Relaxed structures from a DFT study of Pd on Rh's site at the 1/2⟨110⟩ 60° dislocation in Rh (Fm-3m)

They can include metastable forms and reference structures, such as a clean host or a free molecule. Learned potentials proposed many of the starting structures, and made any amorphous part.

The defect in the dipole's cell (PdRh629), relaxed in PBEsol with the first 420 atoms held:
630
Lattice="40.6923 0 -0.6684 1.2043 26.2167 0.6924 0 0 8.0214" pbc="T T T"
Rh 19.523 1.009 -0.283
Rh 39.639 9.877 -0.299
Rh 21.156 3.115 -0.21
Rh 22.783 5.244 -0.15
Rh 38.204 7.618 -0.202
Rh 35.098 9.699 -0.171
Rh 27.461 5.187 -0.125
Rh 32.133 5.243 -0.098
Rh 36.815 5.379 -0.078
Rh 24.398 7.395 -0.107
Rh 29.011 7.377 -0.102
Rh 19.806 7.525 -0.113
Rh 33.62 7.463 -0.122
Rh 25.966 9.565 -0.075
Rh 30.534 9.587 -0.102
Rh 21.406 9.667 -0.066
Rh 40.088 3.338 0.003
Rh 22.964 11.813 -0.026
Rh 24.514 13.964 0.006
Rh 2.021 7.829 0.24
Rh 22.22 22.829 0.285
Rh 0.868 5.543 0.703
Rh 2.701 1.299 0.774
Rh 7.524 1.367 0.937
Rh 4.237 3.482 0.891
Rh 17.13 1.117 1.041
Rh 12.33 1.321 1.006
Rh 9.119 3.534 1.036
Rh 40.47 7.722 1.049
Rh 21.91 0.917 1.071
Rh 23.523 3.05 1.142
Rh 18.78 3.206 1.115
Rh 13.991 3.427 1.091
Rh 5.761 5.64 1.101
Rh 37.373 9.78 1.11
Rh 25.124 5.201 1.198
Rh 29.797 5.202 1.227
Rh 20.435 5.313 1.179
Rh 34.471 5.305 1.249
Rh 15.682 5.508 1.171
Rh 10.679 5.668 1.161
Rh 22.096 7.448 1.227
Rh 26.704 7.371 1.234
Rh 31.317 7.41 1.23
Rh 35.918 7.533 1.186
Rh 17.535 7.624 1.223
Rh 13.092 7.872 1.235
Rh 32.817 9.634 1.207
Rh 39.172 5.462 1.281
Rh 8.712 7.89 1.279
Rh 23.683 9.601 1.267
Rh 28.251 9.561 1.252
Rh 19.139 9.757 1.275
Rh 14.644 9.988 1.295
Rh 10.167 10.113 1.344
Rh 25.233 11.763 1.299
Rh 20.701 11.896 1.32
Rh 16.198 12.118 1.341
Rh 4.257 7.856 1.431
Rh 5.706 10.07 1.444
Rh 7.198 12.293 1.428
Rh 11.697 12.292 1.371
Rh 22.263 14.033 1.359
Rh 17.765 14.255 1.383
Rh 13.247 14.443 1.402
Rh 8.709 14.504 1.432
Rh 19.325 16.389 1.43
Rh 14.805 16.59 1.442
Rh 2.382 25.305 1.436
Rh 2.685 12.212 1.54
Rh 4.172 14.444 1.496
Rh 5.676 16.668 1.478
Rh 10.244 16.691 1.451
Rh 20.916 18.511 1.486
Rh 16.405 18.732 1.489
Rh 7.199 18.879 1.478
Rh 11.812 18.861 1.483
Rh 18.137 20.854 1.539
Rh 4.077 21.012 1.474
Rh 13.427 21.012 1.526
Rh 8.749 21.069 1.501
Rh 5.6 23.218 1.488
Rh 7.151 25.407 1.544
Rh 1.209 9.975 1.613
Rh 19.818 22.943 1.608
Rh 15.054 23.141 1.586
Rh 10.326 23.24 1.551
Rh 11.919 25.398 1.622
Rh 21.478 25.03 1.687
Rh 16.687 25.248 1.658
Rh 0.304 1.219 2.051
Rh 1.797 3.434 2.077
Rh 5.11 1.342 2.204
Rh 9.931 1.367 2.315
Rh 6.673 3.512 2.323
Rh 3.327 5.594 2.303
Rh 41.111 12.137 2.288
Rh 19.523 1.009 2.391
Rh 14.732 1.227 2.363
Rh 16.392 3.313 2.441
Rh 11.568 3.517 2.406
Rh 39.639 9.877 2.374
Rh 21.156 3.115 2.464
Rh 22.783 5.244 2.524
Rh 27.461 5.187 2.549
Rh 18.073 5.403 2.511
Rh 13.223 5.612 2.504
Rh 8.193 5.663 2.482
Rh 38.204 7.618 2.472
Rh 35.098 9.699 2.502
Rh 32.133 5.243 2.576
Rh 36.815 5.379 2.596
Rh 24.398 7.395 2.567
Rh 29.011 7.377 2.572
Rh 19.806 7.525 2.561
Rh 33.62 7.463 2.552
Rh 15.296 7.746 2.563
Rh 10.905 7.923 2.589
Rh 25.966 9.565 2.599
Rh 30.534 9.587 2.572
Rh 21.406 9.667 2.608
Rh 16.886 9.868 2.619
Rh 22.964 11.813 2.648
Rh 40.088 3.338 2.677
Rh 6.492 7.859 2.666
Rh 7.936 10.096 2.723
Rh 12.404 10.082 2.652
Rh 18.446 12.002 2.666
Rh 13.949 12.223 2.691
Rh 9.446 12.31 2.731
Rh 24.514 13.964 2.68
Rh 20.013 14.139 2.709
Rh 15.511 14.36 2.73
Rh 4.946 12.263 2.812
Rh 6.442 14.485 2.795
Rh 10.978 14.492 2.751
Rh 21.568 16.268 2.755
Rh 17.072 16.499 2.775
Rh 3.393 16.621 2.843
Rh 7.96 16.694 2.798
Rh 12.528 16.655 2.783
Rh 18.676 18.633 2.826
Rh 4.893 18.845 2.82
Rh 14.114 18.809 2.823
Rh 9.506 18.885 2.816
Rh 6.413 21.054 2.822
Rh 3.238 23.165 2.794
Rh 4.764 25.371 2.82
Rh 2.021 7.829 2.913
Rh 3.464 10.04 2.855
Rh 1.901 14.385 2.884
Rh 20.527 20.749 2.879
Rh 15.775 20.943 2.871
Rh 11.086 21.055 2.852
Rh 17.43 23.051 2.935
Rh 7.963 23.243 2.859
Rh 12.687 23.206 2.908
Rh 9.538 25.418 2.928
Rh 22.22 22.829 2.959
Rh 19.08 25.14 3.009
Rh 14.3 25.339 2.979
Rh 2.701 1.299 3.447
Rh 0.868 5.543 3.376
Rh 7.524 1.367 3.611
Rh 4.237 3.482 3.565
Rh 21.91 0.917 3.744
Rh 17.13 1.117 3.714
Rh 12.33 1.321 3.679
Rh 9.119 3.534 3.71
Rh 40.47 7.722 3.722
Rh 23.523 3.05 3.816
Rh 18.78 3.206 3.788
Rh 13.991 3.427 3.765
Rh 15.682 5.508 3.845
Rh 5.761 5.64 3.775
Rh 10.679 5.668 3.835
Rh 37.373 9.78 3.784
Rh 25.124 5.201 3.871
Rh 29.797 5.202 3.901
Rh 20.435 5.313 3.852
Rh 34.471 5.305 3.923
Rh 22.096 7.448 3.901
Rh 26.704 7.371 3.908
Rh 31.317 7.41 3.904
Rh 35.918 7.533 3.86
Rh 17.535 7.624 3.897
Rh 13.092 7.872 3.909
Rh 23.683 9.601 3.941
Rh 28.251 9.561 3.926
Rh 32.817 9.634 3.881
Rh 19.139 9.757 3.949
Rh 39.172 5.462 3.955
Rh 8.712 7.89 3.953
Rh 14.644 9.988 3.969
Rh 10.167 10.113 4.018
Rh 25.233 11.763 3.972
Rh 20.7 11.896 3.994
Rh 16.198 12.118 4.015
Rh 11.697 12.292 4.044
Rh 22.263 14.033 4.033
Rh 4.257 7.856 4.105
Rh 5.706 10.07 4.117
Rh 7.198 12.293 4.102
Rh 17.765 14.255 4.057
Rh 13.247 14.443 4.076
Rh 8.709 14.504 4.106
Rh 19.325 16.389 4.104
Rh 14.805 16.59 4.116
Rh 10.244 16.691 4.125
Rh 4.077 21.012 4.148
Rh 2.382 25.305 4.11
Rh 2.685 12.212 4.213
Rh 4.172 14.444 4.17
Rh 5.676 16.668 4.152
Rh 20.916 18.511 4.16
Rh 16.405 18.732 4.162
Rh 7.199 18.879 4.152
Rh 11.812 18.861 4.156
Rh 18.137 20.854 4.213
Rh 13.427 21.012 4.2
Rh 8.749 21.069 4.175
Rh 5.6 23.218 4.161
Rh 10.326 23.24 4.225
Rh 7.151 25.407 4.217
Rh 1.209 9.975 4.286
Rh 19.818 22.943 4.282
Rh 15.054 23.141 4.26
Rh 16.687 25.248 4.332
Rh 11.919 25.398 4.295
Rh 21.478 25.03 4.36
Rh 0.304 1.219 4.725
Rh 1.797 3.434 4.751
Rh 5.11 1.342 4.877
Rh 14.732 1.227 5.036
Rh 9.931 1.367 4.989
Rh 6.672 3.512 4.996
Rh 3.327 5.594 4.977
Rh 39.639 9.877 5.048
Rh 41.111 12.137 4.962
Rh 19.523 1.009 5.065
Rh 21.156 3.115 5.138
Rh 16.392 3.313 5.115
Rh 11.568 3.517 5.079
Rh 38.204 7.618 5.146
Rh 22.783 5.244 5.198
Rh 27.461 5.187 5.223
Rh 32.133 5.243 5.25
Rh 18.073 5.403 5.184
Rh 13.223 5.612 5.177
Rh 8.193 5.663 5.156
Rh 24.398 7.395 5.241
Rh 29.011 7.377 5.246
Rh 19.806 7.525 5.234
Rh 33.62 7.463 5.226
Rh 15.296 7.746 5.237
Rh 30.534 9.587 5.246
Rh 35.098 9.699 5.176
Rh 40.088 3.338 5.35
Rh 36.815 5.379 5.27
Rh 6.492 7.859 5.34
Rh 10.905 7.923 5.263
Rh 25.966 9.565 5.272
Rh 21.406 9.667 5.282
Rh 16.886 9.868 5.293
Rh 12.404 10.082 5.325
Rh 22.964 11.813 5.321
Rh 18.446 12.002 5.34
Rh 7.936 10.096 5.397
Rh 13.949 12.223 5.365
Rh 9.446 12.31 5.404
Rh 24.514 13.964 5.353
Rh 20.013 14.139 5.382
Rh 15.511 14.36 5.403
Rh 10.978 14.492 5.425
Rh 21.568 16.268 5.429
Rh 17.072 16.499 5.448
Rh 3.464 10.04 5.529
Rh 4.946 12.263 5.486
Rh 6.442 14.485 5.469
Rh 3.393 16.621 5.517
Rh 7.96 16.694 5.472
Rh 12.528 16.655 5.456
Rh 18.676 18.633 5.5
Rh 4.893 18.845 5.494
Rh 14.114 18.809 5.497
Rh 9.506 18.885 5.49
Rh 15.775 20.943 5.544
Rh 6.413 21.054 5.496
Rh 11.086 21.055 5.526
Rh 3.238 23.165 5.468
Rh 7.963 23.243 5.533
Rh 4.764 25.371 5.494
Rh 2.021 7.829 5.587
Rh 1.901 14.385 5.557
Rh 20.527 20.749 5.552
Rh 22.22 22.829 5.633
Rh 17.43 23.051 5.608
Rh 12.687 23.206 5.582
Rh 9.538 25.418 5.602
Rh 19.08 25.14 5.682
Rh 14.3 25.339 5.653
Rh 0.868 5.543 6.05
Rh 2.701 1.299 6.121
Rh 4.237 3.482 6.239
Rh 7.524 1.367 6.284
Rh 21.91 0.917 6.418
Rh 17.13 1.117 6.388
Rh 12.33 1.321 6.353
Rh 13.991 3.427 6.438
Rh 9.119 3.534 6.383
Rh 5.761 5.64 6.449
Rh 40.47 7.722 6.396
Rh 23.523 3.05 6.489
Rh 18.78 3.206 6.462
Rh 25.124 5.201 6.545
Rh 20.435 5.313 6.526
Rh 15.682 5.508 6.518
Rh 10.679 5.668 6.509
Rh 35.918 7.533 6.533
Rh 37.373 9.78 6.457
Rh 29.797 5.202 6.575
Rh 34.471 5.305 6.596
Rh 39.172 5.462 6.629
Rh 22.096 7.448 6.574
Rh 26.704 7.371 6.581
Rh 31.317 7.41 6.577
Rh 17.535 7.624 6.571
Rh 8.712 7.89 6.627
Rh 13.092 7.872 6.583
Rh 23.683 9.601 6.614
Rh 28.251 9.561 6.599
Rh 32.817 9.634 6.554
Rh 19.139 9.757 6.622
Rh 14.644 9.988 6.643
Rh 25.233 11.763 6.646
Rh 10.167 10.113 6.691
Rh 20.701 11.896 6.667
Rh 16.198 12.118 6.689
Rh 11.697 12.292 6.718
Rh 22.263 14.033 6.706
Rh 17.765 14.255 6.731
Rh 4.257 7.856 6.778
Rh 5.706 10.071 6.791
Rh 7.198 12.293 6.775
Rh 4.172 14.444 6.843
Rh 13.247 14.443 6.75
Rh 8.709 14.504 6.78
Rh 19.325 16.389 6.778
Rh 14.805 16.59 6.79
Rh 5.676 16.668 6.826
Rh 10.244 16.691 6.799
Rh 20.916 18.511 6.834
Rh 16.405 18.732 6.836
Rh 7.199 18.879 6.826
Rh 11.812 18.861 6.83
Rh 4.077 21.012 6.821
Rh 8.749 21.069 6.848
Rh 5.6 23.218 6.835
Rh 2.382 25.305 6.784
Rh 2.685 12.212 6.887
Rh 18.137 20.854 6.886
Rh 13.427 21.012 6.874
Rh 15.054 23.141 6.934
Rh 10.326 23.24 6.898
Rh 7.151 25.407 6.891
Rh 1.209 9.975 6.96
Rh 19.818 22.943 6.956
Rh 21.478 25.03 7.035
Rh 16.687 25.248 7.006
Rh 11.919 25.398 6.969
Rh 0.304 1.219 7.398
Rh 1.797 3.434 7.424
Rh 5.11 1.342 7.551
Rh 41.111 12.137 7.635
Rh 14.732 1.227 7.71
Rh 9.931 1.367 7.662
Rh 6.672 3.512 7.67
Rh 3.327 5.594 7.651
Rh 16.392 3.313 7.788
Rh 11.568 3.517 7.753
Rh 8.193 5.663 7.829
Rh 18.073 5.403 7.858
Rh 13.223 5.612 7.851
Rh 15.296 7.746 7.911
Rh 10.905 7.924 7.936
Rh 6.492 7.859 8.014
Rh 16.886 9.868 7.967
Rh 12.404 10.082 7.999
Rh 18.446 12.002 8.014
Rh 13.949 12.223 8.038
Rh 7.936 10.096 8.07
Rh 9.446 12.31 8.078
Rh 20.013 14.139 8.057
Rh 15.511 14.36 8.078
Rh 6.442 14.485 8.143
Rh 10.978 14.492 8.1
Rh 21.568 16.268 8.102
Rh 17.072 16.499 8.123
Rh 7.96 16.694 8.146
Rh 12.528 16.655 8.131
Rh 3.238 23.165 8.142
Rh 3.464 10.04 8.202
Rh 4.946 12.263 8.16
Rh 1.901 14.385 8.232
Rh 3.393 16.621 8.191
Rh 18.676 18.633 8.174
Rh 4.893 18.845 8.168
Rh 14.114 18.809 8.171
Rh 9.506 18.885 8.164
Rh 20.527 20.749 8.227
Rh 15.775 20.943 8.219
Rh 6.413 21.054 8.171
Rh 11.086 21.055 8.2
Rh 7.963 23.243 8.207
Rh 4.764 25.371 8.168
Rh 17.43 23.051 8.283
Rh 12.687 23.206 8.256
Rh 14.3 25.339 8.327
Rh 9.538 25.418 8.276
Rh 19.08 25.14 8.357
Rh 29.059 0.848 -0.163
Rh 24.29 0.859 -0.246
Rh 25.885 3.016 -0.175
Rh 36.58 11.949 -0.236
Rh 33.526 14.04 -0.168
Rh 33.829 0.951 -0.055
Rh 30.61 3.036 -0.109
Rh 35.337 3.163 -0.055
Rh 27.501 11.749 -0.057
Rh 32.039 11.809 -0.122
Rh 29.013 13.961 -0.054
Rh 38.601 1.126 0.008
Rh 26.043 16.141 0.031
Rh 23.12 18.384 0.14
Rh 27.496 18.364 0.094
Rh 25.526 20.587 0.214
Rh 30.427 20.612 0.268
Rh 27.088 22.721 0.34
Rh 23.879 24.934 0.371
Rh 28.683 24.889 0.44
Rh 31.965 22.781 0.505
Rh 33.512 24.954 0.614
Rh 35.384 20.707 0.723
Rh 36.825 22.922 0.716
Rh 38.308 25.135 0.706
Rh 40.093 20.877 0.791
Rh 41.568 23.093 0.767
Rh 40.324 14.306 0.941
Rh 38.697 18.638 0.906
Rh 38.845 12.043 1.029
Rh 37.263 16.379 1.002
Rh 26.672 0.839 1.122
Rh 35.793 14.119 1.09
Rh 34.181 18.435 1.113
Rh 31.448 0.884 1.236
Rh 28.247 3.013 1.192
Rh 34.31 11.87 1.164
Rh 31.265 13.988 1.234
Rh 32.746 16.208 1.191
Rh 36.213 1.035 1.315
Rh 32.972 3.09 1.258
Rh 37.709 3.247 1.307
Rh 29.769 11.77 1.253
Rh 26.764 13.944 1.318
Rh 28.272 16.157 1.324
Rh 23.807 16.173 1.398
Rh 29.716 18.393 1.377
Rh 1.112 16.556 1.547
Rh 25.305 18.331 1.459
Rh 2.59 18.791 1.498
Rh 22.985 20.643 1.546
Rh 28.018 20.592 1.567
Rh 24.641 22.737 1.645
Rh 29.534 22.743 1.728
Rh 26.278 24.889 1.735
Rh 32.91 20.668 1.79
Rh 31.101 24.91 1.851
Rh 34.424 22.822 1.991
Rh 35.91 25.038 2.007
Rh 37.741 20.795 2.115
Rh 39.199 23.011 2.081
Rh 40.693 25.223 2.073
Rh 40.985 18.722 2.195
Rh 38.058 14.211 2.348
Rh 39.529 16.475 2.269
Rh 36.427 18.538 2.321
Rh 24.29 0.859 2.428
Rh 36.58 11.948 2.437
Rh 35.002 16.283 2.428
Rh 29.062 0.843 2.51
Rh 25.885 3.016 2.499
Rh 33.526 14.041 2.506
Rh 33.829 0.95 2.619
Rh 30.61 3.036 2.565
Rh 35.337 3.163 2.619
Rh 27.502 11.75 2.617
Rh 32.039 11.81 2.552
Rh 29.013 13.961 2.62
Rh 30.503 16.181 2.602
Rh 31.953 18.393 2.597
Rh 38.601 1.125 2.682
Rh 26.043 16.141 2.705
Rh 23.12 18.384 2.814
Rh 27.498 18.363 2.767
Rh 1.742 20.95 2.804
Rh 25.541 20.587 2.887
Rh 30.455 20.613 2.941
Rh 27.091 22.725 3.014
Rh 23.879 24.935 3.044
Rh 28.684 24.891 3.113
Rh 31.975 22.773 3.172
Rh 33.514 24.954 3.289
Rh 35.356 20.708 3.387
Rh 36.818 22.919 3.389
Rh 41.568 23.092 3.441
Rh 38.304 25.132 3.38
Rh 40.088 20.876 3.465
Rh 40.324 14.306 3.614
Rh 38.697 18.637 3.579
Rh 38.845 12.044 3.703
Rh 37.263 16.378 3.674
Rh 26.673 0.839 3.796
Rh 34.311 11.869 3.837
Rh 35.792 14.119 3.764
Rh 34.183 18.426 3.795
Rh 31.448 0.884 3.91
Rh 28.247 3.013 3.866
Rh 32.972 3.09 3.932
Rh 29.769 11.77 3.927
Rh 31.265 13.99 3.908
Rh 32.745 16.212 3.862
Rh 36.211 1.034 3.988
Rh 37.709 3.247 3.981
Rh 26.764 13.944 3.992
Rh 28.273 16.158 3.998
Rh 29.718 18.394 4.049
Rh 23.807 16.173 4.071
Rh 25.305 18.332 4.133
Rh 1.112 16.556 4.221
Rh 2.59 18.791 4.172
Rh 22.986 20.643 4.219
Rh 28.014 20.593 4.238
Rh 24.641 22.738 4.318
Rh 32.88 20.659 4.429
Rh 29.532 22.746 4.398
Rh 26.278 24.889 4.409
Rh 31.1 24.913 4.527
Rh 34.414 22.81 4.676
Rh 35.906 25.034 4.68
Rh 40.693 25.223 4.746
Rh 37.739 20.794 4.788
Rh 39.199 23.011 4.754
Rh 39.529 16.475 4.943
Rh 40.985 18.722 4.868
Rh 38.058 14.212 5.022
Rh 36.432 18.534 4.991
Rh 24.29 0.859 5.102
Rh 36.579 11.949 5.111
Rh 35.003 16.278 5.102
Rh 29.059 0.849 5.184
Rh 25.885 3.016 5.173
Rh 30.61 3.037 5.238
Rh 32.039 11.81 5.226
Rh 33.526 14.04 5.18
Rh 33.829 0.95 5.292
Rh 35.337 3.163 5.293
Rh 27.502 11.751 5.291
Rh 29.013 13.961 5.294
Rh 30.503 16.181 5.275
Rh 31.948 18.396 5.281
Rh 38.601 1.125 5.356
Rh 26.043 16.141 5.378
Rh 27.497 18.364 5.44
Rh 23.119 18.384 5.487
Rh 1.741 20.95 5.477
Rh 25.528 20.587 5.562
Rh 30.422 20.613 5.611
Rh 27.088 22.722 5.687
Rh 23.879 24.935 5.718
Rh 31.954 22.786 5.833
Rh 28.683 24.889 5.788
Rh 33.51 24.95 5.964
Rh 35.388 20.703 6.06
Rh 40.094 20.876 6.138
Rh 36.824 22.921 6.062
Rh 41.568 23.093 6.114
Rh 38.307 25.133 6.053
Rh 40.324 14.306 6.288
Rh 37.263 16.379 6.35
Rh 38.698 18.638 6.254
Rh 38.845 12.043 6.377
Rh 35.793 14.118 6.437
Rh 26.673 0.838 6.47
Rh 28.247 3.012 6.54
Rh 34.31 11.869 6.511
Rh 32.745 16.212 6.535
Rh 34.194 18.408 6.454
Rh 31.447 0.883 6.584
Rh 32.972 3.09 6.605
Rh 29.769 11.77 6.601
Rh 31.265 13.988 6.581
Rh 36.21 1.032 6.662
Rh 37.71 3.248 6.655
Rh 26.764 13.944 6.666
Rh 23.807 16.173 6.745
Rh 28.272 16.158 6.671
Rh 29.714 18.396 6.726
Rh 25.305 18.331 6.806
Rh 2.59 18.791 6.846
Rh 1.112 16.556 6.894
Rh 22.986 20.644 6.893
Rh 28.011 20.592 6.914
Rh 24.641 22.739 6.992
Pd 32.911 20.654 7.129
Rh 29.539 22.743 7.075
Rh 26.278 24.889 7.083
Rh 31.101 24.912 7.201
Rh 34.443 22.834 7.343
Rh 39.2 23.011 7.428
Rh 35.911 25.038 7.355
Rh 40.694 25.223 7.42
Rh 40.985 18.722 7.543
Rh 37.746 20.795 7.463
Rh 39.529 16.475 7.617
Rh 38.058 14.213 7.696
Rh 36.428 18.541 7.668
Rh 35.002 16.279 7.779
Rh 30.502 16.177 7.949
Rh 31.943 18.366 7.952
Rh 1.741 20.95 8.152
